Relaxed surfaces of AuInNi (P63/mmc)

Miller indices refer to the conventional cell with roughly a = 4.5 Å, c = 5.8 Å. A slab's termination, or an adsorbate's site, needn't be the most stable one. Unless it was free, the lattice is the bulk crystal's, which may come from another functional.

A (10-12) slab (8 Au, 8 In and 8 Ni atoms), relaxed in RPBE with the first 12 atoms held:
24
Lattice="4.5618 0 0 0 9.737 0 0 0 22.0358" pbc="T T F"
In 2.281 3.088 9.479
Ni 0 7.957 9.479
Au 2.281 0.119 9.864
Au 0 4.988 9.864
Ni 0 2.019 10.248
In 2.281 6.888 10.248
Ni 2.281 4.751 11.787
In 0 9.619 11.787
Au 2.281 1.782 12.172
Au 0 6.651 12.172
In 0 3.682 12.557
Ni 2.281 8.551 12.557
In 0 6.205 7.107
In 0 0.155 7.541
Ni 2.281 1.422 7.492
Au 2.281 7.995 7.55
Au 0 3.072 7.589
Ni 2.281 5.272 8.018
Ni 0 1.498 14.018
Au 2.281 3.698 14.447
Ni 0 5.349 14.544
In 2.281 6.615 14.495
Au 0 8.512 14.486
In 2.281 0.565 14.929

A (10-12) slab (16 Au, 16 In and 16 Ni atoms), relaxed in RPBE with the first 24 atoms held:
48
Lattice="9.1237 0 0 0 9.737 0 0 0 22.0358" pbc="T T F"
In 0 6.205 5.857
In 4.562 6.205 5.857
Ni 2.281 1.422 6.242
Ni 6.843 1.422 6.242
In 0 0.155 6.291
In 4.562 0.155 6.291
Au 0 3.072 6.339
Au 4.562 3.072 6.339
Au 2.281 7.995 6.3
Au 6.843 7.995 6.3
Ni 2.281 5.272 6.768
Ni 6.843 5.272 6.768
In 2.281 3.088 8.229
In 6.843 3.088 8.229
Ni 0 7.957 8.229
Ni 4.562 7.957 8.229
Au 2.281 0.119 8.614
Au 6.843 0.119 8.614
Au 0 4.988 8.614
Au 4.562 4.988 8.614
Ni 0 2.019 8.998
Ni 4.562 2.019 8.998
In 2.281 6.888 8.998
In 6.843 6.888 8.998
In 4.562 9.598 10.521
In 0 9.653 10.593
Au 2.352 1.81 10.885
Au 6.772 1.81 10.885
Au 0 6.771 10.935
Au 4.562 6.841 10.894
In 0 3.622 11.089
In 4.562 3.768 11.206
Ni 2.244 8.311 11.391
Ni 6.88 8.311 11.391
Ni 2.292 5.594 11.503
Ni 6.831 5.594 11.503
Ni 4.562 1.51 12.66
Ni 0 5.171 13.124
Ni 4.562 5.533 13.148
Au 2.361 3.667 13.263
Au 6.763 3.667 13.263
Au 0 8.512 13.337
Ni 0 2.44 13.428
Au 4.562 8.623 13.368
In 2.134 0.681 13.58
In 6.99 0.681 13.58
In 2.261 6.775 13.842
In 6.863 6.775 13.842

A (10-12) slab with OH added as an adsorbate (16 Au, 1 H, 16 In, 16 Ni and 1 O atoms), relaxed in RPBE with the first 24 atoms held:
50
Lattice="9.1237 0 0 0 9.737 0 0 0 22.0358" pbc="T T F"
In 0 6.205 5.857
In 4.562 6.205 5.857
Ni 2.281 1.422 6.242
Ni 6.843 1.422 6.242
In 0 0.155 6.291
In 4.562 0.155 6.291
Au 0 3.072 6.339
Au 4.562 3.072 6.339
Au 2.281 7.995 6.3
Au 6.843 7.995 6.3
Ni 2.281 5.272 6.768
Ni 6.843 5.272 6.768
In 2.281 3.088 8.229
In 6.843 3.088 8.229
Ni 0 7.957 8.229
Ni 4.562 7.957 8.229
Au 2.281 0.119 8.614
Au 6.843 0.119 8.614
Au 0 4.988 8.614
Au 4.562 4.988 8.614
Ni 0 2.019 8.998
Ni 4.562 2.019 8.998
In 2.281 6.888 8.998
In 6.843 6.888 8.998
In 9.054 9.569 10.466
In 4.707 9.625 10.578
Au 2.36 1.664 10.921
Au 6.981 1.925 10.888
Au 9.078 6.75 10.944
Au 4.579 6.888 10.889
In 4.448 3.706 11.08
Ni 2.27 8.369 11.195
In 9.11 3.886 11.352
Ni 6.743 5.479 11.46
Ni 2.322 5.772 11.672
Ni 6.916 8.132 11.761
Ni 0.231 1.564 12.558
Ni 4.693 1.544 12.67
Au 2.304 3.581 13.145
Ni 4.482 5.371 13.055
Au 0.213 8.641 13.215
Au 6.409 3.542 13.261
Ni 0.524 5.739 13.373
In 7.112 0.701 13.608
Au 4.899 8.726 13.555
In 2.459 0.642 13.726
In 6.745 6.485 13.906
In 2.652 7.1 13.945
O 8.547 5.829 15.01
H 8.4 4.92 15.328

A (10-12) slab with OH added as an adsorbate (16 Au, 1 H, 16 In, 16 Ni and 1 O atoms), relaxed in RPBE with the first 24 atoms held:
50
Lattice="9.1237 0 0 0 9.737 0 0 0 22.0358" pbc="T T F"
In 0 6.205 5.857
In 4.562 6.205 5.857
Ni 2.281 1.422 6.242
Ni 6.843 1.422 6.242
In 0 0.155 6.291
In 4.562 0.155 6.291
Au 0 3.072 6.339
Au 4.562 3.072 6.339
Au 2.281 7.995 6.3
Au 6.843 7.995 6.3
Ni 2.281 5.272 6.768
Ni 6.843 5.272 6.768
In 2.281 3.088 8.229
In 6.843 3.088 8.229
Ni 0 7.957 8.229
Ni 4.562 7.957 8.229
Au 2.281 0.119 8.614
Au 6.843 0.119 8.614
Au 0 4.988 8.614
Au 4.562 4.988 8.614
Ni 0 2.019 8.998
Ni 4.562 2.019 8.998
In 2.281 6.888 8.998
In 6.843 6.888 8.998
In 0 9.555 10.458
In 4.562 9.632 10.548
Au 2.216 1.799 10.895
Au 6.908 1.799 10.895
Au 0 6.758 10.902
Au 4.562 6.847 10.889
In 4.562 3.743 11.097
In 0 3.842 11.351
Ni 2.266 8.253 11.394
Ni 6.857 8.253 11.394
Ni 2.297 5.632 11.627
Ni 6.826 5.632 11.627
Ni 0 1.5 12.548
Ni 4.562 1.564 12.692
Ni 4.562 5.451 13.117
Au 2.58 3.54 13.198
Au 6.544 3.54 13.198
Ni 0 5.743 13.292
Au 0 8.605 13.271
Au 4.562 8.634 13.4
In 2.26 0.602 13.638
In 6.863 0.602 13.638
In 2.374 6.808 13.966
In 6.749 6.808 13.966
O 0 5.617 15.175
H 0 4.669 15.4

A (11-20) slab (8 Au, 8 In and 8 Ni atoms), relaxed in RPBE with the first 12 atoms held:
24
Lattice="5.6902 0 0 0 7.9013 0 0 0 21.1827" pbc="T T F"
Au 0 0 9.451
Au 2.845 0 9.451
Ni 1.423 2.634 9.451
In 4.268 2.634 9.451
In 1.423 5.268 9.451
Ni 4.268 5.268 9.451
In 1.423 1.317 11.732
Ni 4.268 1.317 11.732
Au 0 3.951 11.732
Au 2.845 3.951 11.732
Ni 1.423 6.584 11.732
In 4.268 6.584 11.732
In 1.423 1.33 6.959
In 4.268 6.572 6.959
Ni 4.268 1.323 7.247
Ni 1.423 6.578 7.247
Au 0 3.951 7.255
Au 2.845 3.951 7.255
Au 0 0 13.928
Au 2.845 0 13.928
Ni 1.423 2.627 13.936
Ni 4.268 5.274 13.936
In 4.268 2.621 14.224
In 1.423 5.28 14.224

A (11-20) slab (8 Au, 8 In and 8 Ni atoms), relaxed in RPBE with the first 12 atoms held:
24
Lattice="5.6902 0 0 0 7.9013 0 0 0 21.1827" pbc="T T F"
In 1.423 1.33 5.709
In 4.268 6.572 5.709
Ni 4.268 1.323 5.997
Au 0 3.951 6.005
Au 2.845 3.951 6.005
Ni 1.423 6.578 5.997
Au 0 0 8.201
Au 2.845 0 8.201
Ni 1.423 2.634 8.201
In 4.268 2.634 8.201
In 1.423 5.268 8.201
Ni 4.268 5.268 8.201
In 1.423 1.265 10.428
In 4.268 6.636 10.428
Ni 4.268 1.449 10.548
Au 0 3.951 10.508
Au 2.845 3.951 10.508
Ni 1.423 6.452 10.548
Ni 1.423 2.597 12.638
Ni 4.268 5.304 12.638
Au 0 0 12.658
Au 2.845 0 12.658
In 4.268 2.648 13.017
In 1.423 5.254 13.017

A (11-20) slab with H added as an adsorbate (8 Au, 1 H, 8 In and 8 Ni atoms), relaxed in RPBE with the first 12 atoms held:
25
Lattice="5.6902 0 0 0 7.9013 0 0 0 21.1827" pbc="T T F"
In 1.423 1.33 5.709
In 4.268 6.572 5.709
Ni 4.268 1.323 5.997
Au 0 3.951 6.005
Au 2.845 3.951 6.005
Ni 1.423 6.578 5.997
Au 0 0 8.201
Au 2.845 0 8.201
Ni 1.423 2.634 8.201
In 4.268 2.634 8.201
In 1.423 5.268 8.201
Ni 4.268 5.268 8.201
Au 0.033 4.012 10.378
Au 2.883 3.971 10.39
In 4.222 6.699 10.41
In 1.44 1.345 10.549
Ni 1.443 6.516 10.52
Ni 4.329 1.607 10.877
Ni 4.317 5.072 12.504
Au 0.012 7.533 12.649
Ni 2.746 2.692 12.722
Au 2.885 7.863 12.722
In 1.664 5.166 12.985
In 5.44 2.669 13.144
H 2.61 1.495 13.751

A (11-20) slab (8 Au, 8 In and 8 Ni atoms), relaxed in RPBE with the first 12 atoms held:
24
Lattice="5.6902 0 0 0 7.9013 0 0 0 21.1827" pbc="T T F"
In 1.423 1.33 5.709
In 4.268 6.572 5.709
Ni 4.268 1.323 5.997
Au 0 3.951 6.005
Au 2.845 3.951 6.005
Ni 1.423 6.578 5.997
Au 0 0 8.201
Au 2.845 0 8.201
Ni 1.423 2.634 8.201
In 4.268 2.634 8.201
In 1.423 5.268 8.201
Ni 4.268 5.268 8.201
Au 2.88 4.014 10.345
Au 0.028 3.975 10.395
In 4.254 6.684 10.423
In 1.363 1.343 10.549
Ni 1.404 6.514 10.519
Ni 4.226 1.595 10.853
Ni 4.303 4.992 12.512
Ni 2.659 2.689 12.612
Au 2.863 7.877 12.641
Au 5.688 7.518 12.736
In 1.599 5.12 12.963
In 5.352 2.541 13.179

A (11-20) slab with OH added as an adsorbate (8 Au, 1 H, 8 In, 8 Ni and 1 O atoms), relaxed in RPBE with the first 12 atoms held:
26
Lattice="5.6902 0 0 0 7.9013 0 0 0 21.1827" pbc="T T F"
In 1.423 1.33 5.709
In 4.268 6.572 5.709
Ni 4.268 1.323 5.997
Au 0 3.951 6.005
Au 2.845 3.951 6.005
Ni 1.423 6.578 5.997
Au 0 0 8.201
Au 2.845 0 8.201
Ni 1.423 2.634 8.201
In 4.268 2.634 8.201
In 1.423 5.268 8.201
Ni 4.268 5.268 8.201
In 1.429 1.202 10.386
Ni 4.27 1.234 10.405
Au 2.781 3.882 10.426
Au 5.633 3.899 10.381
In 4.218 6.444 10.597
Ni 1.362 6.16 11.117
Ni 1.279 2.853 12.513
Au 2.784 0.053 12.62
Au 5.675 0.202 12.599
In 4.114 2.627 12.84
Ni 2.987 5.087 12.872
In 0.403 5.207 13.429
O 4.134 5.407 14.471
H 3.992 6.334 14.735

A (11-20) slab with OH added as an adsorbate (8 Au, 1 H, 8 In, 8 Ni and 1 O atoms), relaxed in RPBE with the first 12 atoms held:
26
Lattice="5.6902 0 0 0 7.9013 0 0 0 21.1827" pbc="T T F"
In 1.423 1.33 5.709
In 4.268 6.572 5.709
Ni 4.268 1.323 5.997
Au 0 3.951 6.005
Au 2.845 3.951 6.005
Ni 1.423 6.578 5.997
Au 0 0 8.201
Au 2.845 0 8.201
Ni 1.423 2.634 8.201
In 4.268 2.634 8.201
In 1.423 5.268 8.201
Ni 4.268 5.268 8.201
In 4.268 6.643 10.369
In 1.423 1.382 10.488
Au 0.008 3.989 10.526
Au 2.838 3.989 10.526
Ni 1.423 6.571 10.477
Ni 4.268 1.473 10.589
Ni 4.268 5.368 12.618
Au 2.872 7.889 12.573
Au 5.663 7.889 12.573
Ni 1.423 2.796 12.856
In 4.268 2.728 12.999
In 1.423 5.403 12.969
O 1.423 2.313 14.647
H 1.423 3.095 15.225
